Relaxed crystal structures

Co3O4 (C2/m), relaxed in r2SCAN+U+rVV10:
{"group": "C2/m", "cell": {"a": 5.692, "b": 3.198, "c": 7.935, "beta": 90.9}, "sites": [["Co", "2a", 0, 0, 0], ["Co", "4i", 0.3432, 0, 0.6503], ["O", "4i", 0.3328, 0, 0.3952], ["O", "4i", 0.3402, 0, 0.8794]]}

Co3O4 (C2/m), relaxed in r2SCAN+U+rVV10:
{"group": "C2/m", "cell": {"a": 5.339, "b": 3.087, "c": 9.605, "beta": 98.33}, "sites": [["Co", "2a", 0, 0, 0], ["Co", "4i", 0.4614, 0, 0.301], ["O", "4i", 0.1982, 0, 0.6359], ["O", "4i", 0.3683, 0, 0.1121]]}

Co2O3 (C2/m), relaxed in r2SCAN+U+rVV10:
{"group": "C2/m", "cell": {"a": 5.614, "b": 2.807, "c": 6.666, "beta": 97.28}, "sites": [["Co", "4i", 0.409, 0, 0.7853], ["O", "2a", 0, 0, 0], ["O", "4i", 0.3158, 0, 0.3188]]}

CoO (P4/nmm), relaxed in r2SCAN+U+rVV10:
{"group": "P4/nmm", "origin": 1, "cell": {"a": 3.795, "c": 3.074}, "sites": [["Co", "2a", 0, 0, 0], ["O", "2c", 0, 0.5, 0.2146]]}

CoO2 (P-4m2), relaxed in r2SCAN+U+rVV10:
{"group": "P-4m2", "cell": {"a": 3.141, "c": 3.563}, "sites": [["Co", "1a", 0, 0, 0], ["O", "2g", 0, 0.5, 0.2204]]}

Co3O4 (Fd-3m), relaxed in r2SCAN+U+rVV10:
{"group": "Fd-3m", "origin": 2, "cell": {"a": 8.062}, "sites": [["Co", "8a", 0.125, 0.125, 0.125], ["Co", "16d", 0.5, 0.5, 0.5], ["O", "32e", 0.2638, 0.2638, 0.2638]]}
